Relaxed structures from a DFT study of these cases:
- an inhibitor layer of chlorotrimethylsilane (bound by SiMe3Cl + H* → SiC3H9* + HCl) on amorphous SiO2 with 4.1 OH per nm²
- a full inhibitor layer of chlorotrimethylsilane (bound by SiMe3Cl + H* → SiC3H9* + HCl) on amorphous SiO2 with 4.1 OH per nm²

They can include metastable forms and reference structures, such as a clean host or a free molecule. Learned potentials proposed many of the starting structures, and made any amorphous part.

A slab (H12O60Si29), relaxed in r2SCAN+rVV10 with the first 34 atoms held:
101
Lattice="12.0481 0 0 -0.1842 12.0409 0 0 0 27.5" pbc="T T F"
H 6.495 8.504 6
H 1.397 2.37 6.221
H 5.891 4.253 6.189
H 11.44 11.547 6.235
O 0.269 11.591 6.618
O 0.771 2.226 6.933
O 8.161 3.645 7.092
H 10.633 4.226 7.212
Si 6.606 3.958 7.436
Si 6.571 8.685 7.449
Si 0.771 0.764 7.654
O 7.192 10.182 7.743
H 2.94 4.14 7.884
Si 9.444 3.98 8.027
O 5.941 2.668 8.148
O 7.549 7.546 8.092
O 5.076 8.57 8.086
O 2.237 0.405 8.21
O 6.488 5.182 8.481
O 9.145 0.083 8.704
O 11.695 0.874 8.784
O 9.067 5.368 8.81
O 3.884 10.753 8.875
O 9.703 2.679 8.951
Si 7.654 6.183 8.968
Si 7.948 10.878 9
Si 3.326 0.06 9.347
Si 10.2 1.178 9.301
Si 4.285 9.267 9.312
O 8.806 9.659 9.647
O 2.968 8.441 9.835
O 6.863 11.426 10.101
O 5.329 9.28 10.562
O 2.308 11.819 10.685
Si 3.018 4.295 9.329
O 3.017 5.892 9.454
O 4.471 1.164 9.66
Si 5.368 2.514 9.67
O 4.386 3.747 9.988
O 1.81 3.597 10.158
O 7.321 6.419 10.536
Si 2.855 7.018 10.568
O 6.53 2.623 10.811
O 10.352 1.094 10.902
Si 9.196 9.473 11.215
O 1.41 6.78 11.271
O 11.73 3.277 11.548
O 10.682 9.996 11.501
O 4.136 7.027 11.574
Si 1.298 3.309 11.669
O 9 7.959 11.715
Si 7.106 11.49 11.705
O 9.043 3.18 11.778
Si 10.452 2.363 11.913
Si 4.96 8.401 11.91
O 7.965 0.861 12.036
Si 7.609 2.434 12.012
Si 7.654 7.082 11.966
Si 2.012 0.28 12.142
O 8.179 10.361 12.104
O 1.947 1.914 12.218
O 0.337 11.779 12.373
O 6.406 7.998 12.49
O 1.689 4.569 12.651
Si 1.179 6.12 12.739
O 5.863 11.32 12.725
O 3.962 9.254 12.847
Si 11.427 10.572 12.813
O 7.939 6.05 13.169
O 11.714 6.141 13.34
O 2.766 11.621 13.268
O 10.728 1.828 13.403
O 0.224 9.307 13.362
O 7.133 2.756 13.524
O 1.964 7.171 13.711
O 10.372 11.223 13.884
Si 3.368 10.274 13.956
Si 1.171 8.45 14.366
Si 5.951 11.275 14.377
Si 10.303 0.7 14.472
H 8.011 10.408 14.48
Si 8.235 6.455 14.73
O 8.745 0.926 14.81
Si 11.196 6.6 14.83
O 9.704 7.178 14.756
O 6.224 0.726 14.948
Si 7.384 1.846 14.876
O 2.276 9.5 14.883
O 7.134 10.26 14.855
O 4.573 10.668 14.937
H 7.028 8.335 15.134
O 7.111 7.398 15.369
O 0.153 7.746 15.421
O 8.346 5.103 15.628
O 11.253 0.954 15.759
O 11.111 5.307 15.824
H 11.849 4.699 15.912
H 9.252 4.919 15.924
H 7.541 3.692 16.072
O 7.32 2.747 16.188
H 11.04 0.524 16.588

A slab (C9H36O60Si32), relaxed in r2SCAN+rVV10 with the first 34 atoms held:
137
Lattice="12.0481 0 0 -0.1842 12.0409 0 0 0 27.5" pbc="T T F"
H 6.495 8.504 6
H 1.397 2.37 6.221
H 5.891 4.253 6.189
H 11.44 11.547 6.235
O 0.269 11.591 6.618
O 0.771 2.226 6.933
O 8.161 3.645 7.092
H 10.633 4.226 7.212
Si 6.606 3.958 7.436
Si 6.571 8.685 7.449
Si 0.771 0.764 7.654
O 7.192 10.182 7.743
H 2.94 4.14 7.884
Si 9.444 3.98 8.027
O 5.941 2.668 8.148
O 7.549 7.546 8.092
O 5.076 8.57 8.086
O 2.237 0.405 8.21
O 6.488 5.182 8.481
O 9.145 0.083 8.704
O 11.695 0.874 8.784
O 9.067 5.368 8.81
O 3.884 10.753 8.875
O 9.703 2.679 8.951
Si 7.654 6.183 8.968
Si 7.948 10.878 9
Si 3.326 0.06 9.347
Si 10.2 1.178 9.301
Si 4.285 9.267 9.312
O 8.806 9.659 9.647
O 2.968 8.441 9.835
O 6.863 11.426 10.101
O 5.329 9.28 10.562
O 2.308 11.819 10.685
Si 3.014 4.303 9.326
O 3.045 5.899 9.448
O 4.472 1.16 9.661
Si 5.356 2.515 9.656
O 4.373 3.739 9.992
O 1.795 3.619 10.147
O 7.289 6.453 10.515
Si 2.862 7.018 10.566
O 6.543 2.638 10.758
O 10.336 1.1 10.907
Si 9.212 9.48 11.212
O 1.416 6.771 11.255
O 10.692 10.016 11.505
O 11.738 3.275 11.554
O 4.14 7.036 11.582
O 9.04 3.186 11.75
Si 1.306 3.325 11.667
O 9.008 7.962 11.703
Si 7.113 11.476 11.72
Si 10.451 2.374 11.917
Si 7.671 7.079 11.942
Si 4.972 8.405 11.918
Si 7.599 2.462 11.967
Si 1.995 0.293 12.13
O 7.899 0.88 12.069
O 8.203 10.368 12.092
O 1.972 1.928 12.197
O 0.312 11.83 12.375
O 6.411 7.964 12.53
O 1.717 4.58 12.641
Si 1.185 6.127 12.733
Si 11.381 10.639 12.831
O 5.916 11.217 12.785
O 3.991 9.254 12.878
O 7.983 5.952 13.047
O 11.727 6.136 13.326
O 2.742 11.619 13.253
O 10.694 1.878 13.425
O 7.061 2.871 13.441
O 0.18 9.393 13.422
O 1.948 7.22 13.68
O 10.306 11.319 13.856
Si 3.352 10.283 13.956
Si 1.134 8.475 14.363
Si 5.928 11.319 14.431
Si 10.21 0.766 14.497
Si 8.35 6.165 14.62
H 4.251 3.54 14.705
O 9.714 7.037 14.713
O 6.087 0.844 14.817
O 8.662 1.147 14.82
Si 7.257 1.948 14.779
H 6.647 7.575 14.822
H 1.971 1.605 14.949
H 5.169 5.046 14.859
Si 11.242 6.534 14.854
O 2.27 9.499 14.881
O 4.518 10.736 14.958
H 0.944 3.041 15.128
O 7.119 10.52 15.146
C 4.601 4.296 15.414
O 8.72 4.796 15.389
O 7.118 6.924 15.354
O 0.139 7.748 15.414
C 1.467 2.25 15.672
H 8.044 4.162 15.709
H 3.717 4.79 15.827
O 11.013 0.881 15.866
H 10.559 4.77 15.912
O 11.385 5.278 15.859
O 7.033 2.917 16.059
H 9.937 10.067 16.215
H 2.241 2.731 16.273
H 9.209 8.492 16.512
H 1.241 11.155 16.562
Si 0.293 1.305 16.76
Si 5.632 3.555 16.773
C 9.217 9.529 16.838
Si 7.537 10.303 16.764
H 4.426 1.393 16.986
H 6.117 8.284 17.105
H 8.621 0.52 17.339
C 0.876 11.773 17.386
H 6.863 0.479 17.517
H 6.754 5.649 17.475
H 5.254 9.766 17.547
C 6.223 9.262 17.574
C 4.721 2.199 17.661
C 7.593 11.943 17.651
H 11.456 3.365 17.795
H 9.581 9.562 17.869
C 6.24 4.828 17.977
H 0.156 11.178 17.951
H 1.726 11.981 18.042
H 3.813 2.611 18.111
C 11.741 2.375 18.159
H 5.319 1.775 18.471
H 5.398 5.256 18.526
H 6.483 9.097 18.624
H 10.878 1.929 18.658
H 6.922 4.385 18.706
H 7.7 11.747 18.722
H 0.477 2.516 18.908
